Relaxed surfaces of Cr3Rh7 (Amm2)

Miller indices refer to the conventional cell with roughly a = 4.3 Å, b = 13.4 Å, c = 4.7 Å. A slab's termination, or an adsorbate's site, needn't be the most stable one. Unless it was free, the lattice is the bulk crystal's, which may come from another functional.

A (100) slab (9 Cr and 21 Rh atoms, net moment 4 μB), relaxed in r2SCAN with the first 10 atoms held:
30
Lattice="4.6657 0 0 2.3191 6.7383 0 0 0 25.0778" pbc="T T F"
Rh 0.784 1.376 11.465
Cr 3.089 2.686 11.465
Cr 5.419 4.05 11.465
Rh 3.107 5.352 11.465
Rh 5.448 6.729 11.465
Cr 0.003 0.005 13.613
Rh 2.347 1.333 13.613
Rh 4.64 2.719 13.613
Rh 2.307 4.033 13.613
Rh 4.67 5.408 13.613
Rh 0.752 1.324 7.2
Cr 3.1 2.656 7.191
Cr 5.421 4.074 7.195
Rh 3.088 5.415 7.192
Rh 5.449 6.719 7.183
Cr 4.658 0.003 9.282
Rh 2.339 1.33 9.329
Rh 4.647 2.714 9.322
Rh 2.319 4.037 9.324
Rh 4.655 5.409 9.323
Rh 0.777 1.37 15.734
Rh 3.115 5.352 15.743
Cr 3.103 2.684 15.777
Cr 5.425 4.041 15.787
Rh 5.443 6.726 15.765
Rh 4.636 2.741 17.837
Rh 2.302 4.012 17.838
Cr 4.663 0.012 17.884
Rh 2.347 1.362 17.859
Rh 4.669 5.368 17.871

A (102) slab (15 Cr and 35 Rh atoms, net moment 5.6 μB), relaxed in r2SCAN with the first 10 atoms held:
50
Lattice="8.3205 0 0 2.5857 7.9166 0 0 0 22.9112" pbc="T T F"
Rh 6.309 0.409 11.291
Rh 8.545 2.031 11.293
Cr 2.381 3.612 11.27
Rh 4.559 5.172 11.3
Cr 6.73 6.768 11.271
Rh 3.909 1.472 11.611
Cr 6.109 3.056 11.629
Rh 8.298 4.659 11.608
Rh 2.163 6.225 11.64
Rh 4.32 7.789 11.641
Cr 2.894 0.629 7.19
Cr 9.397 5.397 7.177
Rh 5.027 2.221 7.257
Rh 7.263 3.833 7.264
Rh 3.244 7.002 7.281
Rh 6.578 0.106 7.533
Rh 2.605 3.288 7.514
Cr 4.802 4.872 7.519
Rh 7.013 6.455 7.535
Rh 8.774 1.67 7.57
Cr 4.604 0.579 9.208
Cr 8.948 3.73 9.213
Rh 2.789 5.273 9.234
Rh 5.022 6.916 9.238
Rh 6.773 2.135 9.265
Cr 8.319 0.001 9.527
Rh 2.187 1.613 9.558
Rh 4.37 3.175 9.592
Rh 6.525 4.751 9.586
Rh 8.715 6.352 9.56
Rh 4.091 3.457 13.338
Rh 6.34 5.081 13.344
Rh 8.08 0.304 13.361
Cr 1.931 1.9 13.37
Cr 8.494 6.669 13.355
Rh 6.1 7.691 13.642
Rh 5.68 1.367 13.697
Rh 7.828 2.929 13.684
Rh 1.695 4.51 13.656
Cr 3.896 6.082 13.685
Rh 1.501 0.206 15.374
Cr 3.717 1.8 15.402
Rh 5.822 3.4 15.394
Cr 8.037 4.933 15.39
Rh 10.223 6.549 15.367
Rh 1.349 2.786 15.618
Rh 5.598 6.013 15.646
Rh 7.814 7.511 15.63
Cr 7.404 1.285 15.704
Rh 3.436 4.453 15.67

A (051) slab (15 Cr and 35 Rh atoms, net moment 6.6 μB), relaxed in r2SCAN with the first 20 atoms held:
50
Lattice="4.2951 0 0 0 13.4826 0 0 0 24.4965" pbc="T T F"
Rh 0 2.726 10.305
Cr 0 5.4 10.315
Rh 0 8.102 10.331
Rh 0 10.783 10.292
Rh 0 13.46 10.319
Cr 2.148 2.693 11.847
Rh 2.148 10.816 11.834
Rh 2.148 5.392 11.893
Rh 2.148 8.115 11.864
Cr 2.148 13.469 11.861
Rh 0 1.341 12.623
Rh 0 6.767 12.637
Cr 0 9.441 12.647
Rh 0 4.019 12.651
Rh 0 12.143 12.663
Rh 2.148 1.375 14.165
Cr 2.148 4.028 14.193
Cr 2.148 6.734 14.179
Rh 2.148 9.433 14.224
Rh 2.148 12.156 14.196
Cr 2.148 5.354 7.245
Rh 2.148 0.007 7.309
Rh 2.148 2.688 7.275
Cr 2.148 8.155 7.309
Rh 2.148 10.816 7.39
Cr 0 1.364 7.991
Rh 0 4.079 7.983
Rh 0 6.748 7.953
Rh 0 9.424 7.968
Rh 0 12.187 7.956
Rh 2.148 6.756 9.517
Cr 2.148 12.168 9.49
Rh 2.148 1.35 9.592
Rh 2.148 4.066 9.559
Cr 2.148 9.435 9.555
Rh 0 5.395 14.944
Rh 0 10.778 14.947
Rh 0 2.718 14.973
Rh 0 8.069 14.968
Cr 0 13.468 15.006
Rh 2.148 2.722 16.545
Rh 2.148 5.415 16.499
Cr 2.148 8.087 16.53
Cr 2.148 10.758 16.509
Rh 2.148 13.454 16.56
Rh 0 1.313 17.161
Cr 0 4.037 17.223
Rh 0 12.137 17.221
Rh 0 6.761 17.25
Rh 0 9.46 17.264

A (011) slab (9 Cr and 21 Rh atoms, net moment 6.1 μB), relaxed in r2SCAN with the first 10 atoms held:
30
Lattice="4.2951 0 0 0 7.1352 0 0 0 26.9768" pbc="T T F"
Rh 0 4.559 11.576
Rh 2.148 6.094 11.9
Rh 0 2.03 12.489
Cr 2.148 3.558 12.75
Rh 0 6.648 13.362
Rh 2.148 1.038 13.658
Rh 0 4.085 14.212
Cr 2.148 5.615 14.507
Cr 0 1.53 15.117
Rh 2.148 3.103 15.401
Rh 0 3.01 7.28
Rh 2.148 4.443 7.63
Rh 0 0.548 8.152
Cr 2.148 2.04 8.382
Rh 0 5.171 8.963
Rh 2.148 6.613 9.229
Rh 0 2.564 9.826
Cr 2.148 4.094 10.083
Cr 0 0.005 10.692
Rh 2.148 1.558 10.994
Rh 0 6.106 15.983
Rh 2.148 0.491 16.3
Rh 0 3.58 16.908
Cr 2.148 5.083 17.165
Rh 0 1.048 17.76
Rh 2.148 2.531 18.082
Rh 0 5.668 18.638
Cr 2.148 7.133 18.888
Cr 0 3.056 19.451
Rh 2.148 4.659 19.654

A (151) slab (15 Cr and 35 Rh atoms, net moment 7.2 μB), relaxed in r2SCAN with the first 10 atoms held:
50
Lattice="6.3417 0 0 -2.2501 10.3905 0 0 0 22.9194" pbc="T T F"
Rh -0.019 1.776 11.292
Rh 4.606 3.832 11.269
Rh 2.912 5.91 11.303
Cr 1.185 7.987 11.289
Rh -0.523 10.045 11.28
Cr 3.727 1.352 11.611
Cr 2.008 3.441 11.624
Rh 0.308 5.477 11.599
Rh -1.403 7.569 11.626
Rh 3.214 9.676 11.651
Cr 2.916 2.416 7.224
Rh 4.107 8.651 7.237
Rh 4.661 0.309 7.272
Rh 1.185 4.455 7.255
Rh -0.581 6.563 7.265
Rh 0.323 2.018 7.548
Cr 3.238 6.132 7.538
Cr 1.488 8.268 7.49
Rh -0.209 10.349 7.528
Rh 4.964 4.118 7.587
Rh 4.618 2.063 9.246
Rh 2.883 4.18 9.249
Rh 1.189 6.234 9.221
Rh -0.509 8.304 9.248
Cr 4.082 10.383 9.225
Cr 0.298 3.729 9.499
Cr 4.938 5.846 9.544
Rh 3.229 7.891 9.544
Rh 2.015 1.689 9.612
Rh 1.502 9.99 9.589
Rh 1.702 1.421 13.316
Rh -0.012 3.51 13.35
Rh 2.906 7.641 13.317
Rh 1.169 9.757 13.343
Cr 4.618 5.589 13.403
Rh 3.735 3.081 13.641
Cr 5.459 1.07 13.693
Rh 2.028 5.145 13.664
Rh 0.327 7.266 13.687
Cr -1.441 9.342 13.666
Rh 3.41 1.073 15.399
Cr 1.707 3.179 15.38
Rh -0.042 5.228 15.351
Rh 4.65 7.361 15.367
Rh 2.886 9.385 15.35
Rh 0.803 0.648 15.629
Rh 3.758 4.877 15.637
Rh 5.447 2.709 15.665
Cr 2.036 6.897 15.685
Cr 0.271 9.023 15.681

A (001) slab (15 Cr and 35 Rh atoms, net moment 7.2 μB), relaxed in r2SCAN with the first 20 atoms held:
50
Lattice="4.2951 0 0 0 13.4765 0 0 0 24.4873" pbc="T T F"
Rh 2.148 0.016 10.319
Cr 2.148 2.694 10.284
Rh 2.148 5.369 10.31
Rh 2.148 8.131 10.308
Cr 2.148 10.797 10.285
Rh 0 2.714 11.838
Rh 0 10.767 11.836
Cr 0 0.004 11.859
Rh 0 5.415 11.873
Rh 0 8.079 11.871
Rh 2.148 1.397 12.641
Cr 2.148 4.064 12.618
Cr 2.148 9.437 12.617
Rh 2.148 12.112 12.643
Rh 2.148 6.759 12.652
Rh 0 1.345 14.204
Rh 0 4.034 14.169
Cr 0 6.747 14.192
Rh 0 9.457 14.171
Rh 0 12.158 14.206
Cr 0 0.007 7.265
Rh 0 2.742 7.253
Rh 0 5.406 7.306
Rh 0 8.071 7.298
Rh 0 10.745 7.253
Cr 2.148 9.466 7.947
Rh 2.148 1.42 7.96
Cr 2.148 4.063 8.007
Rh 2.148 6.746 7.958
Rh 2.148 12.126 7.963
Rh 0 1.336 9.549
Rh 0 4.024 9.526
Cr 0 6.74 9.512
Rh 0 9.45 9.519
Rh 0 12.149 9.554
Cr 2.148 2.701 14.948
Rh 2.148 8.15 14.948
Rh 2.148 0.025 14.976
Rh 2.148 5.357 14.951
Cr 2.148 10.794 14.958
Rh 0 2.721 16.539
Rh 0 5.406 16.505
Rh 0 8.08 16.548
Rh 0 10.762 16.548
Cr 0 13.47 16.524
Rh 2.148 1.35 17.201
Cr 2.148 4.068 17.195
Rh 2.148 6.767 17.171
Cr 2.148 9.413 17.227
Rh 2.148 12.155 17.211
